Relaxed point defects in Ag2GaBSe4 (I-4)

Each is one defect in a periodic cell, named by the atoms that it adds and removes. Nearby atoms may have rearranged, and its site needn't be the most stable one. Unless it was free, the lattice is the bulk crystal's, which may come from another functional.

Ga in place of one Ag atom (Ag11B6Ga7Se24, charge +2), loosely relaxed in r2SCAN:
48
Lattice="-8.8241 2.9414 -5.0769 -2.9414 8.8241 5.0769 2.9414 8.8241 -5.0769" pbc="T T T"
Ag -5.888 8.796 -7.593
B -2.981 11.672 -7.611
Se -7.53 7.027 -6.457
Se -7.485 12.945 -6.478
Se -4.256 10.574 -6.437
Ga -5.87 5.898 -5.15
Ga -5.881 11.773 -5.076
Ag -8.795 14.725 -5.072
Ag -2.974 8.766 -5.017
Ga -0.059 11.803 -5.026
Ga -5.863 17.651 -5.012
Se -7.118 4.154 -3.753
Se 1.253 7.593 -3.774
Se -4.794 7.465 -3.65
Se -7.023 10.118 -3.706
Se -1.144 10.122 -3.699
Se -4.742 13.42 -3.702
Se -7.022 16.009 -3.668
B 0.048 8.897 -2.562
Ag -8.771 11.757 -2.559
B -0.093 14.748 -2.57
Ag -8.85 5.938 -2.544
Ag -2.932 5.881 -2.536
B -5.918 8.813 -2.546
Ag -3.009 11.742 -2.547
B -5.879 14.693 -2.539
Ag -2.978 17.623 -2.521
Se -1.243 7.684 -1.469
Se -4.612 4.072 -1.427
Se -7.249 7.7 -1.402
Se -4.602 9.948 -1.388
Se -7.169 13.542 -1.383
Se -1.298 13.532 -1.432
Se -4.584 15.833 -1.352
Se -1.23 1.718 -1.319
Se -10.547 10.067 -1.331
Ga -2.909 8.822 -0.071
Ga -2.921 14.646 -0.068
Ag -5.894 5.901 -0.021
Ag -0.001 5.915 -0.007
Ag -5.818 11.787 0.021
Se -4.108 7.226 1.348
Se -1.819 4.658 1.383
Se -1.75 10.428 1.364
Se -7.662 10.477 1.39
Se -4.026 13.045 1.438
B -2.851 11.715 2.52
Ga -2.941 8.824 5.063

B in place of one Se atom (Ag12B7Ga6Se23, charge +1), loosely relaxed in r2SCAN:
48
Lattice="-8.8241 2.9414 -5.0769 -2.9414 8.8241 5.0769 2.9414 8.8241 -5.0769" pbc="T T T"
Ag -5.826 8.769 -7.669
B -2.938 11.738 -7.613
Ag -5.884 14.666 -7.525
Se -7.487 7.023 -6.457
Se -4.258 10.612 -6.483
Se -7.521 12.893 -6.362
Ga -5.821 5.859 -5.099
Ag -8.798 8.847 -5.082
Ag -8.807 2.962 -5.049
Ag -2.898 8.905 -5.026
Ga 0.033 11.743 -5.039
Ga -5.701 11.905 -4.962
Ag -3.259 14.395 -4.747
Se -6.938 15.911 -3.782
Se -6.987 4.244 -3.686
Se -4.665 7.483 -3.676
Se 1.159 7.523 -3.672
Se -6.924 10.096 -3.727
Se -1.131 10.186 -3.586
B -4.999 13.477 -3.585
Ag -3.282 12.165 -2.945
B -5.81 8.805 -2.553
Ag -8.812 11.688 -2.596
B -5.76 14.622 -2.588
B 0.027 8.821 -2.514
Ag -2.939 5.82 -2.446
Se -4.493 10.07 -1.525
Se -7.154 13.496 -1.464
Se -1.399 13.554 -1.503
Se -1.306 1.796 -1.386
Se -1.297 7.681 -1.387
Se -10.514 9.95 -1.402
Se -4.594 15.864 -1.381
Se -4.644 4.077 -1.287
Se -7.087 7.651 -1.309
Ga -8.81 8.827 -0.046
Ga -2.931 8.885 -0.041
Ag -5.856 11.726 -0.015
Ag -0.067 11.847 -0.04
Ga -2.969 14.744 0.005
Se -4.107 7.147 1.259
Se -1.758 4.579 1.394
Se -7.67 10.456 1.39
Se -1.795 10.472 1.404
Se -4.09 13.059 1.403
B -2.966 5.876 2.456
Ag -5.845 8.786 2.517
B -2.944 11.766 2.557

B in place of one Se atom (Ag12B7Ga6Se23, charge -3), loosely relaxed in r2SCAN:
48
Lattice="-8.8241 2.9414 -5.0769 -2.9414 8.8241 5.0769 2.9414 8.8241 -5.0769" pbc="T T T"
Ag -5.893 8.881 -7.567
B -2.938 11.733 -7.622
Ag -5.891 14.627 -7.242
Se -7.586 7.023 -6.463
Se -4.262 10.708 -6.426
Se -7.544 12.747 -6.388
Ga -5.906 5.82 -5.122
Ag -2.966 8.881 -5.09
Ga -0.019 11.744 -5.073
Ag -8.66 14.692 -5.114
Ag -8.809 20.555 -5.085
Ga -5.53 12.124 -4.758
Ag -3.147 14.199 -4.781
Se -6.908 10.079 -3.789
Se -7.05 4.218 -3.662
Se -4.776 7.493 -3.724
Se 1.105 7.531 -3.704
Se -1.204 10.186 -3.636
B -4.861 13.598 -3.588
Se -7.017 16.094 -3.645
Ag -3.365 12.189 -2.755
B -5.705 14.672 -2.7
Ag -2.944 5.888 -2.623
B -5.91 8.795 -2.554
B -0.053 8.854 -2.56
Ag -8.619 11.738 -2.616
Ag -2.906 17.54 -2.594
Se -10.423 9.992 -1.467
Se -1.331 1.766 -1.43
Se -4.534 4.097 -1.436
Se -1.352 7.663 -1.429
Se -4.537 9.954 -1.447
Se -1.256 13.54 -1.37
Se -7.175 13.637 -1.439
Se -4.584 15.885 -1.356
Se -7.087 7.636 -1.272
Ag -5.916 11.765 -0.115
Ga -2.926 14.721 -0.065
Ga -8.824 8.796 -0.045
Ga -2.974 8.812 -0.01
Ag -0.031 5.939 0.054
Se -4.081 7.054 1.27
Se -4.078 13.044 1.321
Se -1.753 4.513 1.431
Se -7.678 10.456 1.354
Se -1.792 10.454 1.37
B -2.929 5.853 2.514
B -2.95 11.749 2.499

B in place of one Se atom (Ag12B7Ga6Se23, charge -2, atomic moments summing to 0.6 μB), relaxed in r2SCAN:
48
Lattice="-8.8241 2.9414 -5.0769 -2.9414 8.8241 5.0769 2.9414 8.8241 -5.0769" pbc="T T T"
Ag -5.856 8.879 -7.58
B -2.94 11.745 -7.6
Ag -5.873 14.686 -7.374
Se -7.531 7.015 -6.477
Se -4.286 10.715 -6.426
Se -7.535 12.827 -6.415
Ga -5.875 5.843 -5.103
Ag -2.95 8.898 -5.103
Ga -0.007 11.753 -5.082
Ag -8.747 14.722 -5.118
Ga -5.71 12.06 -4.799
Ag -3.163 14.225 -4.692
Se -7.021 4.248 -3.66
Se -4.744 7.498 -3.709
Se 1.13 7.538 -3.705
Se -6.946 10.062 -3.744
Se -7.009 16.038 -3.671
Se -1.177 10.187 -3.645
B -4.943 13.531 -3.598
Ag -3.315 12.159 -2.851
B -5.786 14.615 -2.666
Ag -2.919 5.87 -2.587
B -0.02 8.855 -2.569
Ag -8.707 11.713 -2.586
Ag -2.917 17.529 -2.573
B -5.885 8.788 -2.536
Se -4.522 9.992 -1.474
Se -1.317 1.775 -1.427
Se -4.551 4.111 -1.404
Se -1.315 7.678 -1.423
Se -10.432 9.974 -1.432
Se -7.19 13.572 -1.426
Se -1.278 13.558 -1.411
Se -4.616 15.854 -1.361
Se -7.063 7.621 -1.243
Ga -2.922 14.742 -0.068
Ag -0.005 5.902 0.003
Ga -8.815 8.789 -0.024
Ga -2.945 8.837 -0.036
Ag -5.893 11.743 -0.049
Ag -11.733 11.763 0.002
Se -4.067 7.096 1.267
Se -4.047 13.053 1.33
Se -1.751 4.539 1.41
Se -7.683 10.449 1.388
Se -1.78 10.448 1.372
B -2.924 5.87 2.504
B -2.934 11.745 2.503
